Relaxed point defects in Re2RhPt8 (C2/m)

Each is one defect in a periodic cell, named by the atoms that it adds and removes. Nearby atoms may have rearranged, and its site needn't be the most stable one. Unless it was free, the lattice is the bulk crystal's, which may come from another functional.

One interstitial Al atom (AlPt48Re12Rh6), relaxed in r2SCAN with the lattice free:
67
Lattice="-5.4685 -5.8721 -6.054 5.4685 -5.8721 6.054 -14.1878 0 0.0604" pbc="T T T"
Pt -8.22 -5.901 -5.603
Pt -10.937 -5.829 -4.853
Pt -13.72 -5.856 -4.374
Re -9.213 -7.526 -3.853
Re -16.43 -5.893 -3.709
Re -9.322 -3.929 -3.714
Pt -11.902 -7.887 -3.28
Pt -4.848 -5.947 -3.314
Pt -11.978 -3.929 -3.217
Pt -14.779 -7.818 -2.719
Pt -7.601 -5.849 -2.741
Pt -14.74 -3.929 -2.705
Re -3.222 -7.861 -2.326
Re -10.282 -5.847 -2.271
Re -3.17 -3.929 -2.328
Re -10.552 -9.801 -1.864
Pt -5.82 -3.929 -1.906
Pt -13.108 -9.801 -1.559
Pt -5.942 -7.88 -1.625
Pt -12.991 -5.897 -1.572
Pt -12.991 -1.962 -1.572
Pt -8.818 -7.905 -1.257
Pt -1.673 -9.801 -1.198
Pt -1.634 -5.909 -1.226
Pt -1.634 -1.949 -1.226
Pt -8.737 -3.929 -1.119
Pt -4.364 -9.801 -0.498
Pt -11.464 -7.861 -0.434
Pt -4.437 -5.837 -0.441
Pt -11.417 -3.929 -0.426
Pt -4.437 -2.021 -0.441
Rh -7.121 -9.801 -0.014
Rh -14.193 -7.825 0.039
Rh -7.175 -6.141 0.002
Rh -14.094 -3.929 0.031
Rh -7.175 -1.718 0.002
Rh -14.193 -0.033 0.039
Al -6.52 -3.929 0.301
Pt -2.541 -3.929 0.307
Pt -2.751 -7.83 0.451
Pt -9.833 -5.925 0.523
Pt -9.833 -1.934 0.523
Pt -9.825 -9.801 0.621
Pt -12.571 -9.801 1.241
Pt -5.469 -7.902 1.201
Pt -12.521 -5.892 1.206
Pt -12.521 -1.966 1.206
Pt -1.168 -9.801 1.5
Pt -1.138 -5.888 1.589
Pt -1.138 -1.97 1.589
Pt -8.252 -7.874 1.68
Pt -4.714 -3.929 1.716
Pt -8.373 -3.929 1.774
Re -3.744 -6.204 2.201
Re -10.961 -7.838 2.345
Re -11.037 -3.929 2.344
Pt 0.621 -7.784 2.74
Pt -6.434 -5.844 2.774
Pt 0.556 -3.929 2.753
Pt -2.263 -3.929 3.193
Pt -2.132 -7.882 3.313
Pt -9.31 -5.913 3.335
Re 2.246 -5.869 3.728
Re -4.813 -7.884 3.783
Pt -0.473 -5.851 4.429
Pt -3.349 -5.826 4.797
Pt -5.996 -5.87 5.62
